Relaxed crystal structures

CuZrF6 (I4/m), relaxed in r2SCAN+rVV10:
{"group": "I4/m", "cell": {"a": 5.446, "c": 8.33}, "sites": [["Cu", "2a", 0, 0, 0], ["Zr", "2b", 0, 0, 0.5], ["F", "8h", 0.2986, 0.187, 0], ["F", "4e", 0, 0, 0.2621]]}

K5Cu3Cl9 (I4mm), relaxed in r2SCAN+rVV10:
{"group": "I4mm", "cell": {"a": 10.059, "c": 8.365}, "sites": [["Cu", "2a", 0, 0, 0], ["Cu", "4b", 0, 0.5, 0.0037], ["K", "8c", 0.2219, 0.2219, 0.242], ["K", "2a", 0, 0, 0.6399], ["Cl", "2a", 0, 0, 0.2811], ["Cl", "8d", 0.2323, 0, 0.9522], ["Cl", "8d", 0.287, 0, 0.5166]]}

K5Cu3Br9 (I4mm), relaxed in r2SCAN+rVV10:
{"group": "I4mm", "cell": {"a": 10.632, "c": 8.776}, "sites": [["Cu", "2a", 0, 0, 0], ["Cu", "4b", 0, 0.5, 0.0016], ["K", "8c", 0.2211, 0.2211, 0.2368], ["K", "2a", 0, 0, 0.6472], ["Br", "2a", 0, 0, 0.282], ["Br", "8d", 0.2338, 0, 0.949], ["Br", "8d", 0.2857, 0, 0.5126]]}

K5Cu3Br9 (Cm), relaxed in r2SCAN+rVV10:
{"group": "Cm", "cell": {"a": 8.757, "b": 15.096, "c": 8.707, "beta": 119.84}, "sites": [["K", "2a", 0, 0, 0], ["K", "2a", 0.1967, 0, 0.567], ["K", "2a", 0.5677, 0, 0.1171], ["K", "4b", 0.2887, 0.2792, 0.569], ["Cu", "2a", 0.5509, 0, 0.5671], ["Cu", "4b", 0.3151, 0.237, 0.0888], ["Br", "2a", 0.8301, 0, 0.5594], ["Br", "4b", 0.1072, 0.3839, 0.7915], ["Br", "4b", 0.2018, 0.1431, 0.8516], ["Br", "4b", 0.3849, 0.1157, 0.3283], ["Br", "4b", 0.4224, 0.3556, 0.2765]]}

Tl5Cu3Br9 (Cm), relaxed in r2SCAN+rVV10:
{"group": "Cm", "cell": {"a": 8.632, "b": 15.174, "c": 8.695, "beta": 119.23}, "sites": [["Tl", "2a", 0, 0, 0], ["Tl", "2a", 0.1983, 0, 0.5659], ["Tl", "2a", 0.5723, 0, 0.1179], ["Tl", "4b", 0.2927, 0.2794, 0.5729], ["Cu", "2a", 0.5416, 0, 0.5705], ["Cu", "4b", 0.3183, 0.2339, 0.0959], ["Br", "2a", 0.8323, 0, 0.5627], ["Br", "4b", 0.1178, 0.383, 0.7959], ["Br", "4b", 0.2021, 0.1435, 0.8547], ["Br", "4b", 0.3911, 0.1159, 0.3303], ["Br", "4b", 0.4178, 0.3543, 0.2767]]}

Cu2FeSnS4 (I-42m), relaxed in r2SCAN+rVV10:
{"group": "I-42m", "cell": {"a": 5.427, "c": 10.567}, "sites": [["Fe", "2a", 0, 0, 0], ["Sn", "2b", 0, 0, 0.5], ["Cu", "4d", 0, 0.5, 0.25], ["S", "8i", 0.2387, 0.2387, 0.1324]]}
